Relaxed structures: Fm-3m Au(111) on P4/mmm TiAl(101)

4 cells of Au(111) on 2 of TiAl(101), with [1-10] along [010]; the film is strained by −2.0% and −3.5% in the plane and +3.7% along its normal. The learned potential PET-MAD placed the film on the substrate, for up to three pairs of terminations. DFT then relaxed up to 6 Å on each side of the interface, with the rest of the substrate held and the rest of the film rigid, and the same atoms of each slab alone.

The strained slab of Fm-3m Au(111) alone (Au20), relaxed in r2SCAN+rVV10:
20
Lattice="-5.6124 0 0 -2.8062 -4.9365 0 0 0 23.04" pbc="T T F"
Au -5.605 -3.336 6.575
Au -2.799 -3.336 6.575
Au -4.202 -0.868 6.575
Au -1.395 -0.868 6.575
Au -7.025 -4.173 9.074
Au -4.219 -4.173 9.074
Au -5.622 -1.705 9.074
Au -2.816 -1.705 9.074
Au -7.029 -2.523 11.52
Au -4.223 -2.523 11.52
Au -5.626 -0.055 11.52
Au -2.82 -0.055 11.52
Au -5.625 -3.344 13.988
Au -2.818 -3.344 13.988
Au -4.221 -0.876 13.988
Au -1.415 -0.876 13.988
Au -7.026 -4.173 16.52
Au -4.22 -4.173 16.52
Au -5.623 -1.704 16.52
Au -2.817 -1.704 16.52
